Relaxed structures: Pnma Ni3B(010) on Fm-3m TaN(100)

3 cells of Ni3B(010) on 7 of TaN(100), with [10-1] along [01-3]; the film is strained by +3.7% and −2.6% in the plane and −0.5% along its normal. The learned potential PET-MAD placed the film on the substrate, for up to three pairs of terminations. DFT then relaxed up to 6 Å on each side of the interface, with the rest of the substrate held and the rest of the film rigid, and the same atoms of each slab alone.

The slab of Fm-3m TaN(100) alone (42 N and 42 Ta atoms), relaxed in r2SCAN+rVV10:
84
Lattice="3.1032 6.2063 0 -9.3095 3.1032 0 0 0 25.6" pbc="T T F"
N -6.484 3.003 7.025
N -3.381 3.003 7.025
N -0.277 3.003 7.025
N -6.484 6.106 7.025
N -3.381 6.106 7.025
N -0.277 6.106 7.025
N 2.826 6.106 7.025
Ta -1.831 1.448 7.386
Ta -8.037 4.551 7.386
Ta -4.934 4.551 7.386
Ta -1.831 4.551 7.386
Ta 1.272 4.551 7.386
Ta -4.934 7.654 7.386
Ta -1.831 7.654 7.386
Ta -6.444 3.025 9.311
Ta -3.341 3.025 9.311
Ta -0.238 3.025 9.311
Ta -6.444 6.128 9.311
Ta -3.341 6.128 9.311
Ta -0.238 6.128 9.311
Ta 2.865 6.128 9.311
N -1.789 1.476 9.562
N -7.995 4.58 9.562
N -4.892 4.58 9.562
N -1.789 4.58 9.562
N 1.314 4.58 9.562
N -4.892 7.683 9.562
N -1.789 7.683 9.562
N -6.507 3.01 11.566
N -3.404 3.01 11.566
N -0.301 3.011 11.566
N -6.507 6.114 11.566
N -3.404 6.114 11.566
N -0.301 6.114 11.566
N 2.802 6.114 11.566
Ta -1.844 1.462 11.777
Ta -8.05 4.565 11.777
Ta -4.947 4.565 11.777
Ta -1.844 4.565 11.777
Ta 1.259 4.565 11.777
Ta -4.947 7.668 11.777
Ta -1.844 7.668 11.777
Ta -9.263 3.143 13.748
Ta -6.168 3.149 13.747
Ta -3.058 3.144 13.747
Ta 0.041 3.146 13.747
Ta -6.164 6.25 13.747
Ta -3.057 6.248 13.747
Ta 0.039 6.253 13.747
N -4.627 1.595 14.063
N -1.52 1.588 14.062
N -7.729 4.697 14.064
N -4.624 4.694 14.062
N -1.52 4.694 14.063
N 1.58 4.696 14.062
N -4.622 7.795 14.063
N -6.253 3.102 16.026
N -3.145 3.101 16.027
N -0.044 3.101 16.027
N -6.251 6.206 16.026
N -3.145 6.202 16.028
N -0.046 6.206 16.026
N 3.062 6.202 16.027
Ta -1.602 1.546 16.271
Ta -7.809 4.653 16.273
Ta -4.706 4.652 16.271
Ta -1.6 4.652 16.273
Ta 1.5 4.654 16.271
Ta -4.702 7.753 16.272
Ta -1.603 7.758 16.272
Ta 0.004 0.015 18.191
Ta -6.201 3.12 18.191
Ta -3.099 3.118 18.191
Ta 0.005 3.12 18.192
Ta -6.202 6.22 18.191
Ta -3.099 6.221 18.192
Ta 0.005 6.221 18.191
N -4.658 1.566 18.596
N -1.555 1.567 18.596
N -7.761 4.67 18.597
N -4.657 4.67 18.599
N -1.555 4.67 18.597
N 1.549 4.67 18.598
N -4.658 7.774 18.596

The strained slab of Pnma Ni3B(010) alone (24 B and 72 Ni atoms), relaxed in r2SCAN+rVV10:
96
Lattice="3.1032 6.2063 0 -9.3095 3.1032 0 0 0 25.6" pbc="T T F"
Ni -4.91 1.94 7.013
Ni -0.773 2.974 7.012
Ni -8.869 3.752 6.977
Ni -4.732 4.788 6.977
Ni -0.595 5.822 6.977
Ni -5.946 7.115 7.012
Ni -2.692 1.735 7.598
Ni -6.598 3.495 7.601
Ni -2.461 4.529 7.601
Ni 1.676 5.566 7.601
Ni -7.863 5.872 7.597
Ni -3.728 6.908 7.598
B -5.936 2.047 8.844
B -1.798 3.082 8.843
B -7.974 4.262 8.82
B -3.837 5.297 8.82
B 0.299 6.33 8.821
B -6.971 7.22 8.842
Ni -0.644 1.416 8.899
Ni -4.253 3.285 8.873
Ni -0.115 4.318 8.873
Ni -5.816 5.554 8.899
Ni -1.68 6.587 8.899
Ni -5.288 8.456 8.874
Ni -2.759 1.717 10.075
Ni -6.578 3.512 10.09
Ni -2.44 4.545 10.09
Ni 1.697 5.58 10.09
Ni -7.931 5.855 10.075
Ni -3.794 6.889 10.076
Ni -4.987 1.938 10.877
Ni -0.849 2.973 10.877
Ni -8.809 3.725 10.892
Ni -4.672 4.76 10.892
Ni -0.534 5.794 10.892
Ni -6.022 7.11 10.877
Ni -1.625 0.909 12.103
B -3.574 1.203 12.104
B 0.564 2.237 12.104
Ni -3.153 3.213 12.102
B -5.632 3.404 12.102
Ni 0.984 4.247 12.102
B -1.494 4.439 12.102
Ni -6.797 5.047 12.103
B 2.643 5.473 12.102
Ni -2.659 6.081 12.103
B -4.608 6.375 12.104
Ni -4.188 8.384 12.102
Ni -4.984 1.938 13.331
Ni -0.846 2.972 13.331
Ni -8.815 3.725 13.323
Ni -4.677 4.76 13.323
Ni -0.54 5.794 13.323
Ni -6.018 7.11 13.331
Ni -2.752 1.723 14.136
Ni -6.582 3.512 14.129
Ni -2.444 4.546 14.129
Ni 1.693 5.581 14.129
Ni -7.924 5.861 14.136
Ni -3.786 6.895 14.136
B -5.938 2.044 15.341
B -1.8 3.079 15.341
B -8.002 4.241 15.333
B -3.864 5.275 15.333
B 0.273 6.31 15.333
B -6.972 7.216 15.341
Ni -0.626 1.451 15.372
Ni -4.284 3.278 15.37
Ni -0.147 4.313 15.37
Ni -5.798 5.589 15.372
Ni -1.66 6.623 15.372
Ni -5.319 8.45 15.37
Ni -2.776 1.705 16.542
Ni 1.361 2.74 16.542
Ni -6.568 3.515 16.544
Ni -2.43 4.549 16.544
Ni 1.707 5.584 16.544
Ni -3.811 6.877 16.542
Ni -5.027 1.879 17.481
Ni -0.89 2.913 17.481
Ni -8.788 3.709 17.502
Ni -4.65 4.743 17.502
Ni -0.513 5.778 17.502
Ni -6.062 7.051 17.481
B -3.502 1.248 18.431
B 0.635 2.283 18.431
B -5.726 3.387 18.409
B -1.589 4.422 18.409
B 2.549 5.456 18.409
B -4.537 6.42 18.431
Ni -3.165 3.182 18.529
Ni 0.973 4.216 18.529
Ni -4.199 8.354 18.529
Ni -1.63 0.859 18.591
Ni -6.802 4.996 18.591
Ni -2.664 6.031 18.591

The strained slab of Pnma Ni3B(010) alone (24 B and 72 Ni atoms), relaxed in r2SCAN+rVV10:
96
Lattice="3.1032 6.2063 0 -9.3095 3.1032 0 0 0 25.6" pbc="T T F"
Ni -4.799 2.102 6.803
Ni -0.664 3.13 6.804
Ni -8.613 3.79 6.786
Ni -4.474 4.825 6.787
Ni -0.335 5.856 6.785
Ni -5.831 7.266 6.803
B -0.672 1.486 7.918
Ni -2.622 1.753 7.88
B -3.809 3.395 7.949
Ni -6.336 3.621 7.936
B 0.324 4.427 7.949
Ni -2.196 4.658 7.936
B -5.844 5.624 7.919
Ni 1.941 5.688 7.936
Ni -7.793 5.893 7.879
B -1.701 6.663 7.915
Ni -3.651 6.929 7.88
B -4.847 8.566 7.948
Ni -4.76 2.058 9.169
Ni -0.623 3.09 9.17
Ni -8.602 3.849 9.188
Ni -4.463 4.885 9.188
Ni -0.327 5.918 9.188
Ni -5.794 7.228 9.169
Ni -2.863 3.305 9.941
Ni 1.274 4.339 9.941
Ni -3.897 8.477 9.942
Ni -1.528 0.97 9.955
Ni -6.7 5.108 9.955
Ni -2.562 6.144 9.955
Ni -3.646 1.246 11.185
Ni 0.491 2.28 11.186
B -1.461 2.577 11.178
Ni -5.174 3.552 11.18
B -7.634 3.743 11.172
Ni -1.037 4.586 11.18
B -3.496 4.778 11.172
B 0.641 5.812 11.172
Ni -4.681 6.417 11.186
B -6.632 6.715 11.178
B -2.494 7.75 11.178
Ni -6.209 8.723 11.18
Ni -1.524 0.961 12.395
Ni -2.865 3.311 12.402
Ni 1.272 4.345 12.402
Ni -6.696 5.098 12.395
Ni -2.559 6.133 12.395
Ni -3.9 8.482 12.402
Ni -4.771 2.062 13.207
Ni -0.633 3.096 13.207
Ni -8.601 3.85 13.201
Ni -4.463 4.885 13.201
Ni -0.325 5.919 13.201
Ni -5.805 7.234 13.207
B -0.702 1.481 14.42
Ni -2.652 1.785 14.408
B -3.825 3.42 14.424
Ni -6.29 3.614 14.412
B 0.313 4.455 14.424
Ni -2.152 4.649 14.412
B -5.874 5.619 14.42
Ni 1.985 5.683 14.412
Ni -7.824 5.922 14.408
B -1.737 6.653 14.42
Ni -3.686 6.957 14.408
B -4.859 8.592 14.424
Ni -4.771 2.057 15.641
Ni -0.634 3.091 15.641
Ni -8.599 3.861 15.649
Ni -4.461 4.895 15.649
Ni -0.324 5.93 15.649
Ni -5.806 7.229 15.641
Ni -1.526 0.96 16.415
Ni -2.874 3.301 16.4
Ni 1.264 4.335 16.4
Ni -6.697 5.097 16.415
Ni -2.56 6.131 16.415
Ni -3.908 8.472 16.4
B -1.48 2.566 17.646
B -7.641 3.757 17.628
B -3.503 4.791 17.628
B 0.634 5.826 17.628
B -6.652 6.703 17.646
B -2.514 7.738 17.646
Ni -3.677 1.242 17.716
Ni 0.461 2.276 17.716
Ni -5.137 3.54 17.667
Ni -0.999 4.575 17.667
Ni -4.711 6.414 17.716
Ni -6.171 8.712 17.667
Ni -1.513 0.933 18.778
Ni -2.852 3.345 18.784
Ni 1.285 4.379 18.784
Ni -6.685 5.07 18.778
Ni -2.547 6.105 18.778
Ni -3.887 8.517 18.784

The interface (24 B, 42 N, 72 Ni and 42 Ta atoms), relaxed in r2SCAN+rVV10:
180
Lattice="3.1032 6.2063 0 -9.3095 3.1032 0 0 0 38.4" pbc="T T F"
N -6.484 3.003 6.622
N -3.381 3.003 6.622
N -0.277 3.003 6.622
N -6.484 6.106 6.622
N -3.381 6.106 6.622
N -0.277 6.106 6.622
N 2.826 6.106 6.622
Ta -1.831 1.448 6.983
Ta -8.037 4.551 6.983
Ta -4.934 4.551 6.983
Ta -1.831 4.551 6.983
Ta 1.272 4.551 6.983
Ta -4.934 7.654 6.983
Ta -1.831 7.654 6.983
Ta -6.444 3.025 8.908
Ta -3.341 3.025 8.908
Ta -0.238 3.025 8.908
Ta -6.444 6.128 8.908
Ta -3.341 6.128 8.908
Ta -0.238 6.128 8.908
Ta 2.865 6.128 8.908
N -1.789 1.476 9.159
N -7.995 4.58 9.159
N -4.892 4.58 9.159
N -1.789 4.58 9.159
N 1.314 4.58 9.159
N -4.892 7.683 9.159
N -1.789 7.683 9.159
N -6.507 3.01 11.163
N -3.404 3.01 11.163
N -0.301 3.011 11.163
N -6.507 6.114 11.163
N -3.404 6.114 11.163
N -0.301 6.114 11.163
N 2.802 6.114 11.163
Ta -1.844 1.462 11.374
Ta -8.05 4.565 11.374
Ta -4.947 4.565 11.374
Ta -1.844 4.565 11.374
Ta 1.259 4.565 11.374
Ta -4.947 7.668 11.374
Ta -1.844 7.668 11.374
Ta -6.489 2.735 13.398
Ta -3.353 3.309 13.37
Ta -6.694 6.08 13.379
Ta -0.067 6.251 13.371
Ta 2.711 6.279 13.42
N -1.877 1.79 13.478
N -7.894 4.308 13.504
N -5.155 4.559 13.479
N -1.583 4.66 13.488
N 1.328 4.66 13.515
Ta -3.373 6.098 13.524
N -5.172 7.656 13.471
N -1.612 7.703 13.49
Ta -0.148 3.028 13.607
Ta -1.744 1.436 15.584
N -6.481 3.081 15.634
Ta 1.212 4.451 15.645
Ta -4.891 4.639 15.606
Ta -1.903 4.608 15.628
Ta -8.111 4.674 15.605
N -0.255 6.149 15.596
Ta -1.925 7.644 15.629
Ta -4.779 7.659 15.594
N -3.392 3.015 15.651
N 2.862 6.067 15.702
N -6.451 6.152 15.654
N -0.387 3.069 15.902
N -3.37 6.101 15.913
N -1.939 1.442 17.655
N -4.982 4.494 17.675
N -8.021 4.582 17.738
N -1.812 4.646 17.734
N -4.858 7.666 17.706
N -1.812 7.713 17.686
N 1.247 4.631 17.751
Ta -6.559 6.131 18.017
Ta 2.902 6.119 18.064
Ta -3.349 3.124 18.174
Ta -0.407 2.933 18.279
Ta -0.24 6.109 18.283
Ta -3.384 6.146 18.413
Ta -6.451 2.986 18.451
Ni -5.415 7.656 20.079
Ni -0.958 0.887 20.194
B -1.811 2.728 20.203
B -8.393 3.421 20.226
B -3.753 4.628 20.156
Ni -5.778 5.035 20.16
B -2.954 7.617 20.235
Ni -4.417 2.724 20.3
B -7.091 6.599 20.29
Ni -0.093 3.933 20.421
Ni -1.646 6.113 20.365
B 0.356 5.907 20.469
Ni -6.727 3.003 21.189
Ni -8.061 5.182 21.191
Ni -3.861 6.237 21.338
Ni -2.891 1.383 21.439
Ni -2.475 4.04 21.485
Ni 1.763 5.027 21.46
Ni -0.895 2.447 22.225
Ni -8.853 3.179 22.244
Ni -6.117 6.446 22.222
Ni -4.781 4.182 22.255
Ni -0.515 5.364 22.338
Ni -2.042 7.657 22.275
Ni 0.922 3.675 23.415
Ni -6.925 4.471 23.395
Ni -2.716 5.558 23.443
Ni 1.424 6.591 23.433
Ni -4.285 7.825 23.401
B 0.448 1.666 23.468
Ni -3.218 2.725 23.483
B -5.743 2.875 23.507
B -1.502 3.927 23.483
B -4.666 5.822 23.454
B -0.536 6.952 23.511
B -6.699 8.007 23.451
Ni -0.92 2.441 24.693
Ni -8.896 3.168 24.682
Ni -4.777 4.24 24.685
Ni -0.614 5.271 24.71
Ni -6.097 6.553 24.676
Ni -1.964 7.621 24.709
Ni -2.832 1.185 25.486
Ni -6.662 2.974 25.48
Ni -2.524 4.008 25.48
Ni 1.613 5.042 25.48
Ni -8.004 5.322 25.486
Ni -3.866 6.357 25.486
Ni -0.712 0.898 26.707
B -1.875 2.541 26.707
Ni -4.354 2.731 26.707
B -8.074 3.708 26.707
Ni -0.216 3.765 26.707
B -3.936 4.743 26.707
Ni -5.884 5.036 26.707
B 0.201 5.777 26.707
Ni -1.747 6.07 26.707
B -7.047 6.678 26.707
B -2.91 7.713 26.707
Ni -5.388 7.903 26.707
Ni -2.841 1.186 27.916
Ni -6.655 2.978 27.927
Ni -2.518 4.012 27.927
Ni 1.62 5.047 27.927
Ni -8.013 5.324 27.916
Ni -3.876 6.358 27.916
Ni -0.937 2.424 28.712
Ni -8.884 3.184 28.722
Ni -4.746 4.218 28.722
Ni -0.609 5.253 28.722
Ni -6.108 6.561 28.712
Ni -1.971 7.596 28.712
Ni -3.261 2.661 29.921
Ni 0.876 3.695 29.921
Ni -6.864 4.51 29.901
Ni -2.726 5.544 29.901
Ni 1.412 6.578 29.901
Ni -4.296 7.833 29.921
B 0.47 1.681 29.96
B -5.696 2.853 29.955
B -1.558 3.888 29.955
B -4.702 5.819 29.96
B -0.565 6.853 29.96
B -6.73 8.025 29.955
Ni -0.904 2.436 31.2
Ni -8.95 3.187 31.199
Ni -4.813 4.222 31.199
Ni -0.675 5.256 31.199
Ni -6.076 6.573 31.2
Ni -1.939 7.608 31.2
Ni -2.784 1.166 31.799
Ni -6.722 2.965 31.762
Ni -2.584 4 31.762
Ni 1.553 5.034 31.762
Ni -7.956 5.304 31.799
Ni -3.818 6.338 31.799

The strained slab of Pnma Ni3B(010) alone (24 B and 72 Ni atoms), relaxed in r2SCAN+rVV10:
96
Lattice="3.1032 6.2063 0 -9.3095 3.1032 0 0 0 25.6" pbc="T T F"
Ni -0.593 0.964 7.009
Ni -5.765 5.102 7.009
Ni -1.627 6.136 7.009
Ni -4.211 2.791 7.074
B -8.017 3.704 7.136
Ni -0.073 3.825 7.074
B -3.88 4.738 7.136
B 0.258 5.773 7.136
Ni -5.245 7.963 7.074
B -1.663 2.598 7.163
B -6.835 6.735 7.163
B -2.697 7.77 7.163
Ni -2.736 1.238 8.091
Ni -6.497 3.071 8.114
Ni -2.359 4.106 8.114
Ni 1.778 5.14 8.114
Ni -7.908 5.376 8.091
Ni -3.771 6.41 8.091
Ni -0.823 2.475 9.041
Ni -8.742 3.252 9.049
Ni -4.605 4.287 9.049
Ni -0.467 5.321 9.049
Ni -5.995 6.613 9.041
Ni -1.857 7.647 9.041
Ni -3.105 2.718 10.219
Ni 1.032 3.752 10.219
Ni -6.755 4.548 10.219
Ni -2.617 5.582 10.219
Ni 1.52 6.617 10.219
Ni -4.14 7.89 10.219
B 0.608 1.748 10.264
B -5.574 2.913 10.257
B -1.436 3.947 10.257
B -4.564 5.885 10.264
B -0.426 6.92 10.264
B -6.608 8.085 10.257
Ni -0.802 2.477 11.481
Ni -8.773 3.234 11.473
Ni -4.636 4.268 11.473
Ni -0.498 5.303 11.473
Ni -5.973 6.614 11.481
Ni -1.836 7.649 11.481
Ni -2.709 1.226 12.269
Ni -6.539 3.014 12.262
Ni -2.401 4.049 12.262
Ni 1.736 5.083 12.262
Ni -7.881 5.363 12.269
Ni -3.743 6.398 12.269
Ni -0.59 0.939 13.49
B -1.753 2.581 13.49
Ni -4.231 2.772 13.49
B -7.951 3.749 13.49
Ni -0.093 3.806 13.49
B -3.813 4.783 13.49
Ni -5.761 5.077 13.49
B 0.324 5.818 13.49
Ni -1.624 6.111 13.49
B -6.925 6.719 13.49
B -2.787 7.753 13.49
Ni -5.265 7.944 13.49
Ni -2.718 1.227 14.699
Ni -6.532 3.019 14.71
Ni -2.395 4.053 14.71
Ni 1.743 5.088 14.71
Ni -7.89 5.365 14.699
Ni -3.753 6.399 14.699
Ni -0.814 2.465 15.495
Ni -8.761 3.225 15.505
Ni -4.624 4.259 15.505
Ni -0.486 5.294 15.505
Ni -5.986 6.602 15.495
Ni -1.848 7.636 15.495
B 0.592 1.722 16.743
Ni -3.139 2.702 16.704
B -5.573 2.894 16.738
Ni 0.999 3.736 16.704
B -1.436 3.929 16.738
Ni -6.741 4.55 16.683
Ni -2.603 5.585 16.683
B -4.58 5.86 16.743
Ni 1.534 6.619 16.683
B -0.442 6.894 16.743
Ni -4.173 7.874 16.704
B -6.607 8.066 16.738
Ni -0.782 2.477 17.982
Ni -8.828 3.228 17.982
Ni -4.69 4.263 17.982
Ni -0.552 5.297 17.982
Ni -5.954 6.614 17.982
Ni -1.816 7.649 17.982
Ni -6.599 3.006 18.545
Ni -2.462 4.04 18.545
Ni 1.676 5.075 18.545
Ni -2.661 1.207 18.582
Ni -7.833 5.345 18.582
Ni -3.695 6.379 18.582
